Relaxed structures: amorphous Si86Mg14 oxynitride with 25% N

A learned potential made each cell by melting and quenching, and DFT then relaxed it at 0 K.

A cell of the glass, with its volume free (Mg5N16O47Si33), relaxed in r2SCAN+rVV10:
101
Lattice="10.8233 0 0 0 10.8233 0 0 0 10.8233" pbc="T T T"
N 7.972 1.747 0.575
O 5.19 0.001 0.847
Si 9.33 0.888 0.752
Si 0.359 6.022 0.77
O 3.707 3.851 0.854
O 6.386 3.977 0.875
O 1.455 4.774 1.151
O 0.675 7.503 1.352
O 7.498 8.22 1.429
O 3.353 8.777 1.415
O 10.648 1.653 1.467
O 9.818 5.504 1.495
Si 7.307 2.816 1.6
O 9.209 10.299 1.597
Mg 2.809 0.005 1.762
Si 2.904 4.845 1.894
O 3.546 6.293 2.07
Si 5.652 0.351 2.363
Si 8.238 9.293 2.446
O 8.367 3.628 2.546
N 6.065 2.012 2.576
Si 3.565 7.773 2.659
O 1.053 10.533 2.736
Mg 0.28 8.709 2.831
Si 0.536 1.228 2.892
Si 9.333 4.861 2.885
N 6.91 10.218 3.096
O 4.245 0.143 3.193
O 2 2.013 3.152
O 2.821 4.394 3.426
O 4.957 8.004 3.401
O 9.246 8.562 3.425
O 2.349 8.228 3.632
O 10.629 4.308 3.747
O 8.609 5.947 3.855
O 10.451 1.726 4.155
Si 5.832 2.488 4.161
Si 2.612 3.057 4.299
O 6.665 3.883 4.436
Si 6.827 10.462 4.764
N 4.227 2.637 4.862
Si 10.59 3.179 4.935
Si 5.291 8.046 4.991
O 6.806 7.552 5.078
Mg 3.889 0.22 5.177
N 6.428 1.227 5.235
Si 8.212 6.765 5.195
Si 2.415 8.256 5.292
O 5.479 9.654 5.399
O 1.076 7.358 5.493
O 8.216 10.106 5.467
N 1.456 3.179 5.646
O 9.133 3.459 5.677
N 3.874 7.409 5.739
Si 7.598 4.094 5.787
N 2.349 9.818 5.912
O 9.351 7.601 5.972
O 10.652 0.016 6.333
O 7.764 5.601 6.258
Si 4.7 3.377 6.468
N 3.658 4.685 6.672
Si 10.781 7.358 6.667
Si 9.092 10.744 6.655
Si 6.891 1.691 6.842
N 6.424 3.333 6.856
Si 1.114 10.094 7.028
O 8.452 1.359 7.065
Si 3.698 6.336 7.1
Si 2.361 3.497 7.207
N 3.712 2.308 7.449
O 10.763 5.921 7.388
O 0.414 8.651 7.618
O 2.315 6.521 7.929
O 8.805 9.793 7.91
O 6.047 0.995 8.008
O 4.955 6.832 8.02
O 1.54 0.253 8.26
Si 4.626 1.528 8.645
N 1.564 3.927 8.617
Si 1.058 5.571 8.576
N 4.11 0.045 9.218
Si 8.626 9.974 9.475
O 5.128 4.891 9.627
Si 5.11 6.509 9.601
Si 2.413 10.746 9.612
O 4.957 2.402 9.97
N 0.409 6.193 9.956
Mg 0.256 8.206 10.045
N 7.015 9.759 9.971
O 9.696 0.212 10.07
O 6.612 6.918 10.137
O 9.028 8.43 10.079
N 2.03 9.173 10.052
O 4.792 8.669 10.185
Si 5.377 10.178 10.172
O 3.622 6.697 10.379
Mg 1.846 3.043 10.516
Si 3.27 8.269 10.648
Si 7.452 8.188 10.654
O 2.204 1.065 10.79
Si 5.112 3.783 10.766

A cell of the glass, with its volume free (Mg6N16O48Si33), relaxed in r2SCAN+rVV10:
103
Lattice="10.9583 0 0 0 10.9583 0 0 0 10.9583" pbc="T T T"
Si 3.734 3.759 0.054
N 10.353 9.051 0.599
Si 8.705 9.54 0.646
Si 8.404 1.456 0.65
O 3.575 2.188 0.695
O 9.771 6.373 0.673
N 4.541 9.57 0.75
Mg 4.999 0.642 0.924
O 3.679 7.14 1.197
O 1.229 5.999 1.323
O 6.912 1.535 1.358
O 3.427 4.621 1.364
O 1.056 1.507 1.514
Si 2.731 5.971 1.841
Si 3.566 8.698 1.775
O 1.94 8.981 1.765
O 9.386 1.495 1.962
Si 2.564 1.804 2.038
Si 10.708 6.212 2.01
Si 0.34 9.037 2.011
O 8.092 9.544 2.152
O 3.183 0.33 2.507
Si 10.847 1.072 2.588
O 10.848 7.668 2.801
O 10.888 10.428 2.795
O 5.148 2.003 2.911
O 10.245 5.025 2.924
Si 6.758 1.787 3.03
N 2.658 2.83 3.336
Mg 9.448 3.382 3.303
O 2.766 6.21 3.446
N 3.95 8.932 3.494
O 6.973 0.316 3.697
N 7.489 3.102 3.675
O 4.734 4.55 3.726
Si 7.578 9.774 3.684
Si 4.243 3.022 3.806
O 10.861 2.067 3.852
Si 3.264 10.44 3.923
N 6.587 8.447 4.195
Si 3.782 5.577 4.535
Si 4.978 8.244 4.697
O 1.823 10.294 4.665
Mg 1.264 3.136 4.768
O 4.195 0.259 5.007
O 8.759 6.684 5.037
N 8.643 9.444 5.021
Si 7.566 3.533 5.29
N 4.834 6.624 5.29
O 4.519 2.738 5.401
O 9.125 4.09 5.39
O 0.396 5.134 5.409
Si 7.786 7.961 5.391
O 2.834 4.911 5.688
Si 9.752 5.548 5.691
O 2.156 1.626 5.937
O 6.738 4.787 5.941
Si 1.436 0.078 6.078
Si 3.813 1.451 6.053
O 7.508 2.184 6.168
O 4.518 8.9 6.2
N 10.753 0.278 6.323
Si 9.51 10.023 6.351
Si 5.951 6.082 6.545
Si 1.552 5.401 6.608
N 6.802 7.635 6.836
O 10.171 8.644 6.982
O 9.884 6.048 7.225
N 1.468 6.946 7.27
Mg 2.833 8.474 7.393
N 2.171 10.357 7.407
Si 5.605 8.808 7.496
N 8.645 10.908 7.548
O 4.307 1.298 7.555
Si 7.973 1.565 7.608
O 1.433 4.079 7.568
O 6.09 10.332 7.648
Si 10.799 7.326 7.702
Si 10.161 0.699 7.95
O 5.4 5.58 7.979
N 9.492 2.241 8.152
Si 5.575 0.736 8.412
N 6.708 1.901 8.664
Si 1.734 0.117 8.868
O 1.825 1.786 8.914
Mg 6.431 3.958 8.923
N 4.565 8.43 8.882
Si 1.405 3.359 9.03
O 8.274 4.511 9.021
O 0.105 0.011 9.115
O 10.577 7.439 9.298
Si 9.371 3.429 9.38
Mg 4.812 6.391 9.636
O 10.951 3.745 9.72
O 4.983 0.187 9.835
O 2.568 4.031 9.933
O 2.586 10.228 9.97
Si 4.16 9.692 10.081
O 5.08 4.351 10.352
O 8.245 8.313 10.596
Si 9.788 7.665 10.665
O 8.817 2.712 10.769
O 8.431 0.017 10.897

A cell of the glass, with its volume free (Mg5N16O47Si33), relaxed in r2SCAN+rVV10:
101
Lattice="11.0584 0 0 0 11.0584 0 0 0 11.0584" pbc="T T T"
Si 10.537 10.05 0.039
N 8.147 2.169 0.084
O 6.841 8.465 0.087
O 9.762 8.577 0.133
Si 4.433 4.366 0.211
N 10.614 3.807 0.303
Si 2.352 2.095 0.406
Si 6.637 2.541 0.842
O 3.472 3.179 0.762
O 7.948 10.698 0.762
O 5.602 1.387 0.93
Mg 4.798 10.8 0.884
O 8.416 4.843 0.954
O 4.249 5.514 1.327
Si 7.25 9.393 1.407
O 1.412 1.722 1.648
Mg 10.492 5.328 1.735
O 10.634 10.115 1.694
Si 9.955 8.574 1.821
N 5.835 9.713 2.207
O 6.983 3.18 2.345
N 10.937 7.303 2.281
Si 7.954 4.47 2.481
O 4.213 7.741 2.631
N 8.379 8.704 2.571
Si 3.808 6.196 2.709
O 2.206 6.24 2.946
O 7.176 5.767 3.014
Si 1.062 1.479 3.223
O 9.393 4.302 3.194
Si 1.199 7.518 3.288
O 2.05 8.955 3.337
Si 5.172 8.765 3.388
O 10.649 1.215 3.727
O 2.247 0.459 3.751
O 1.197 3.101 3.856
O 4.697 5.587 3.923
Si 7.767 8.786 4.188
Mg 10.126 2.969 4.332
Si 6.249 5.981 4.324
Si 2.637 10.066 4.391
N 6.308 7.789 4.462
N 4.403 9.786 4.62
O 7.156 10.285 4.574
O 0.707 7.455 4.835
O 3.374 2.555 5.01
Si 2.028 3.412 5.223
O 8.857 8.436 5.374
Si 5.78 10.583 5.397
O 2.352 4.968 5.461
N 6.753 4.996 5.6
O 5.489 1.079 5.67
N 1.878 9.845 5.917
Si 4.22 1.926 6.229
O 9.84 3.744 6.176
Si 1.195 8.238 6.174
O 1.148 2.789 6.465
O 2.587 7.467 6.562
Mg 5.367 7.912 6.646
Si 2.981 5.891 6.657
Si 9.677 8.963 6.668
Mg 8.233 4.491 6.843
Si 5.573 4.671 6.798
N 4.621 6.03 6.892
O 6.178 9.857 6.875
O 3.223 0.918 7.037
O 4.757 3.244 6.979
Si 10.824 3.071 7.284
N 11.002 8.283 7.259
Si 2.18 10.742 7.346
N 9.063 10.357 7.376
O 9.966 1.795 7.808
O 0.741 0.102 7.997
O 2.219 5.287 7.953
O 6.623 4.409 8.069
Si 7.44 10.142 8.064
Si 10.205 0.277 8.329
O 7.605 8.494 8.488
O 0.002 3.979 8.59
N 2.934 9.93 8.68
O 5.208 8.206 8.947
N 7.103 0.158 9.24
Si 2.62 5.737 9.435
Si 3.721 8.597 9.416
O 8.472 4.286 9.568
O 2.783 7.325 9.551
Si 6.885 4.689 9.667
Si 6.689 7.87 9.687
O 3.989 4.996 9.845
O 6.763 6.289 9.785
N 9.835 0.12 10.014
O 1.594 2.574 10.119
Si 0.599 3.887 10.102
Si 2.504 10.393 10.288
O 1.458 5.246 10.42
Si 8.166 0.557 10.475
O 1.037 9.972 10.638
N 6.016 3.872 10.903
O 3.697 9.361 10.905
O 3.065 0.673 11.015
Si 9.026 3.637 10.989

A cell of the glass, with its volume free (Mg6N16O48Si33), relaxed in r2SCAN+rVV10:
103
Lattice="10.7698 0 0 0 10.7698 0 0 0 10.7698" pbc="T T T"
Mg 5.825 0.861 0.139
Si 0.588 2.925 0.056
O 8.064 8.151 0.087
O 2.176 3.128 0.302
Si 3.956 9.189 0.401
O 5.511 9.65 0.501
Si 9.192 4.844 0.644
O 0.011 1.532 0.669
O 6.438 5.968 0.835
O 2.821 10.378 0.837
Si 3.378 6.162 0.88
O 9.242 10.201 1.029
O 10.733 4.08 1.174
Mg 6.187 7.88 1.22
O 1.817 5.841 1.252
Si 9.01 8.629 1.308
N 3.867 7.722 1.397
Si 9.694 0.86 1.645
O 10.367 7.829 1.628
O 8.368 1.776 1.826
O 4.105 4.987 1.755
O 5.807 1.152 2.137
N 8.795 5.465 2.106
Si 7.187 5.342 2.168
N 6.416 3.713 2.281
Si 1.041 4.858 2.277
O 7.833 8.408 2.466
Si 6.989 2.142 2.652
O 10.436 0.574 3.036
O 1.818 3.578 2.968
Si 5.072 4.604 2.994
Si 0.283 7.61 3.127
O 1.749 8.229 3.098
Mg 4.324 0.55 3.264
Si 3.389 8.108 3.32
O 4.052 9.533 3.268
N 6.116 5.916 3.444
N 0.42 5.873 3.514
N 9.994 8.763 4.03
O 4.236 3.789 4.101
Si 8.292 8.555 4.054
O 7.332 1.756 4.227
Si 10.483 10.377 4.321
Si 2.691 3.335 4.364
O 7.46 9.839 4.54
N 3.763 7.073 4.567
N 2.959 1.712 4.935
O 7.988 7.232 4.861
O 1.217 10.368 4.883
O 5.294 0.464 5.048
Si 6.848 6.068 4.956
Si 6.938 0.469 5.136
Si 0.615 5.295 5.136
O 7.661 4.691 5.248
O 9.546 0.449 5.41
O 1.864 4.264 5.374
O 10.161 4.464 5.813
Si 1.918 0.667 5.857
O 0.952 6.658 5.921
Si 4.231 1.145 6.118
Si 4.328 7.001 6.124
N 5.95 6.382 6.349
Si 8.69 4.471 6.477
O 7.165 0.479 6.736
O 0.781 1.506 6.692
N 3.138 10.755 6.837
Si 10.206 0.641 6.89
O 4.889 2.231 6.999
O 4.415 8.443 6.966
O 10.546 9.9 7.249
O 8.137 3.19 7.284
N 3.337 6.071 7.31
Si 1.728 6.681 7.359
N 8.528 5.707 7.69
N 1.774 8.318 7.833
Si 3.274 9.242 7.765
Mg 6.24 3.079 7.897
Si 6.774 6.113 7.877
O 9.265 1.11 8.124
Si 7.71 0.553 8.237
O 0.628 5.888 8.288
Si 0.346 9.009 8.458
Si 4.029 5.221 8.638
N 5.759 4.951 8.669
Si 9.868 6.255 8.703
O 6.936 7.513 8.699
O 3.271 3.778 8.757
N 9.764 7.989 8.787
O 7.768 9.915 8.959
Mg 8.926 2.899 9.082
O 6.973 1.593 9.218
Si 8.163 8.396 9.246
O 10.754 3.224 9.422
O 2.578 1.287 9.463
N 3.527 9.499 9.459
O 0.812 10.039 9.667
Si 3.28 2.684 9.941
Si 2.31 10.578 10.042
O 3.657 5.983 10.068
O 9.712 5.825 10.245
O 4.788 2.546 10.509
O 8.178 3.812 10.642
Mg 6.133 4.214 10.712

A cell of the glass, with its volume free (Mg5N16O49Si34), relaxed in r2SCAN+rVV10:
104
Lattice="10.7825 0 0 0 10.7825 0 0 0 10.7825" pbc="T T T"
Si 10.335 10.089 0.079
Si 9.01 7.488 0.173
O 2.618 6.49 0.515
O 0.649 2.16 0.554
Si 2.195 4.981 0.728
Mg 2.986 8.349 0.684
Si 6.304 8.834 0.675
Si 7.764 0.725 0.764
Si 10.504 3.452 0.85
O 5.561 5.586 0.811
O 7.525 7.769 0.831
O 0.579 4.814 0.896
O 9.28 0.126 1.027
O 0.746 9.517 1.063
O 4.98 8.042 1.319
N 7.468 2.306 1.404
N 6.565 10.386 1.354
O 9.893 7.097 1.452
O 2.919 4.062 1.903
Si 5.165 6.518 2.062
N 9.859 3.105 2.353
Si 8.179 3.218 2.638
O 7.711 4.765 2.647
Si 1.158 9.613 2.639
O 2.406 8.611 2.72
O 1.58 0.371 2.913
O 3.891 6.034 2.93
Si 10.157 7.223 3.01
Si 6.366 10.522 3.06
O 0.53 6.126 3.314
N 6.28 6.851 3.36
O 5.852 1.169 3.54
Si 3.494 4.171 3.457
N 10.547 8.878 3.521
O 5.338 9.404 3.625
O 7.841 10.074 3.596
Si 10.019 2.226 3.79
N 3.344 2.35 3.946
Si 7.564 5.841 3.854
O 8.883 6.827 3.93
O 10 0.62 4.01
Mg 2.701 7.164 3.971
Si 1.943 1.442 4.105
N 5.182 3.971 4.064
Si 9.341 9.975 4.15
O 8.428 2.6 4.175
Si 4.984 2.254 4.399
O 0.725 2.515 4.362
Si 5.754 8.061 4.427
O 2.337 4.804 4.514
Si 0.888 5.495 4.814
O 4.352 7.606 5.209
O 1.904 0.414 5.387
N 7.503 5.069 5.413
O 10.344 4.809 5.484
O 1.339 6.903 5.49
O 6.877 8.362 5.51
Si 5.985 4.144 5.615
O 9.174 9.514 5.737
O 4.471 0.192 6
N 5.739 2.437 5.994
Mg 10.681 8.048 6.04
Si 8.978 5.283 6.373
Si 2.961 10.643 6.426
Si 7.681 9.379 6.499
O 6.98 0.043 6.61
O 5.087 5.036 6.647
O 2.742 9.012 6.602
O 9.369 6.793 6.846
Si 3.92 7.904 6.773
Si 5.645 0.97 6.956
O 2.644 4.13 7.537
O 3.275 6.659 7.527
O 5.202 8.418 7.584
Si 3.878 5.168 7.691
O 8.8 4.425 7.751
O 2.533 0.258 7.925
O 0.03 8.512 7.891
N 7.866 8.568 7.966
N 5.06 0.942 8.529
Si 9.412 7.894 8.504
O 0.354 4.943 8.698
Si 6.386 8.112 8.667
Mg 1.496 9.453 8.665
O 1.028 2.397 8.751
Si 1.577 3.906 8.756
Si 3.685 0.205 9.232
Si 9.555 4.882 9.152
O 4.433 4.961 9.185
O 6.355 6.588 9.215
N 9.155 6.491 9.57
Mg 4.652 2.63 9.743
O 3.217 9.446 9.74
O 0.513 0.114 9.786
N 6.465 3.734 9.873
O 6.033 9.094 9.904
O 7.769 1.299 10.008
Si 5.827 5.254 10.004
Si 1.442 1.517 10.089
O 2.41 4.074 10.141
N 9.543 8.844 10.101
N 3.084 1.33 10.319
N 9.263 3.733 10.423
Si 7.732 2.907 10.513

A cell of the glass, with its volume free (Mg5N16O47Si33), relaxed in r2SCAN+rVV10:
101
Lattice="10.7731 0 0 0 10.7731 0 0 0 10.7731" pbc="T T T"
O 0.935 2.62 0.013
N 6.761 3.353 0.104
Si 3.322 6.955 0.339
O 7.222 0.287 0.54
Mg 10.592 6.1 0.521
Si 10.237 2.41 0.671
Si 5.165 3.206 0.69
Si 5.649 0.346 0.902
O 9.489 3.883 0.892
O 9.632 10.045 1.024
Si 7.835 3.944 1.188
O 7.549 5.599 1.167
O 4.578 4.398 1.645
N 5.012 1.764 1.663
O 5.267 9.816 1.84
Mg 3.166 9.211 1.883
N 3.709 7.081 1.956
O 10.229 1.609 2.075
O 6.858 7.818 2.133
N 1.456 10.459 2.198
Si 10.571 10.699 2.192
Si 7.891 6.636 2.367
O 9.588 6.861 2.362
O 7.713 3.305 2.674
Si 4.1 5.597 2.678
Si 6.27 9.115 2.98
Si 4.657 1.666 3.358
Si 2.047 0.623 3.509
N 2.617 5.146 3.495
N 1.567 2.246 3.615
N 7.417 10.059 3.555
N 3.732 0.244 3.742
O 5.364 5.636 3.748
O 9.981 10.609 3.744
N 7.982 5.988 3.937
O 1.475 7.953 3.994
O 6.089 1.6 4.07
Si 7.3 2.614 4.08
O 4.012 2.992 4.082
Si 9.582 6.595 4.082
O 5.152 8.704 4.118
Mg 10.44 2.03 4.213
Si 2.467 3.529 4.196
Si 1.773 6.362 4.385
Si 8.496 10.721 4.516
O 8.534 1.662 4.559
N 0.142 5.675 4.574
Si 6.608 5.365 4.744
O 9.391 7.993 4.843
Si 4.302 9.83 4.943
O 1.443 10.685 4.874
O 6.971 3.81 5.085
Si 1.577 9.125 5.219
O 1.769 3.899 5.681
N 3.144 8.924 5.841
Si 0.347 4.647 5.944
O 2.446 6.436 5.871
O 10.013 3.391 5.98
O 5.136 10.727 5.973
O 6.375 5.944 6.206
Si 9.62 8.812 6.218
N 8.739 10.277 6.206
O 0.457 8.895 6.338
Si 3.139 7.529 6.876
O 0.081 5.568 7.253
Si 9.476 2.885 7.517
O 4.498 6.926 7.474
O 9.209 7.981 7.517
Si 5.022 0.198 7.557
O 4.804 4.183 7.623
Si 5.528 5.682 7.569
Si 8.105 0.179 7.75
N 8.216 1.874 7.743
O 4.356 1.654 7.835
O 2.139 7.652 8.146
O 6.523 10.763 8.068
O 0.109 2.527 8.248
O 4.168 9.754 8.226
O 8.948 4.307 8.281
Si 3.995 3.08 8.518
O 2.427 3.445 8.561
Si 9.999 5.553 8.665
O 6.579 5.553 8.767
Mg 7.162 3.586 8.891
Si 9.59 8.422 9.055
N 8.768 9.985 9.16
Si 1.033 3.318 9.31
O 0.352 8.922 9.487
Si 1.746 8.135 9.626
O 0.333 4.768 9.651
N 9.529 6.812 9.691
Si 4.584 9.327 9.757
O 5.836 8.405 10.014
O 4.348 3.015 10.08
O 4.204 6.008 10.217
Mg 6.09 6.549 10.342
O 4.757 0.08 10.367
O 9.315 1.533 10.465
N 3.147 8.659 10.494
Si 8.686 0.028 10.668
O 1.606 6.852 10.752
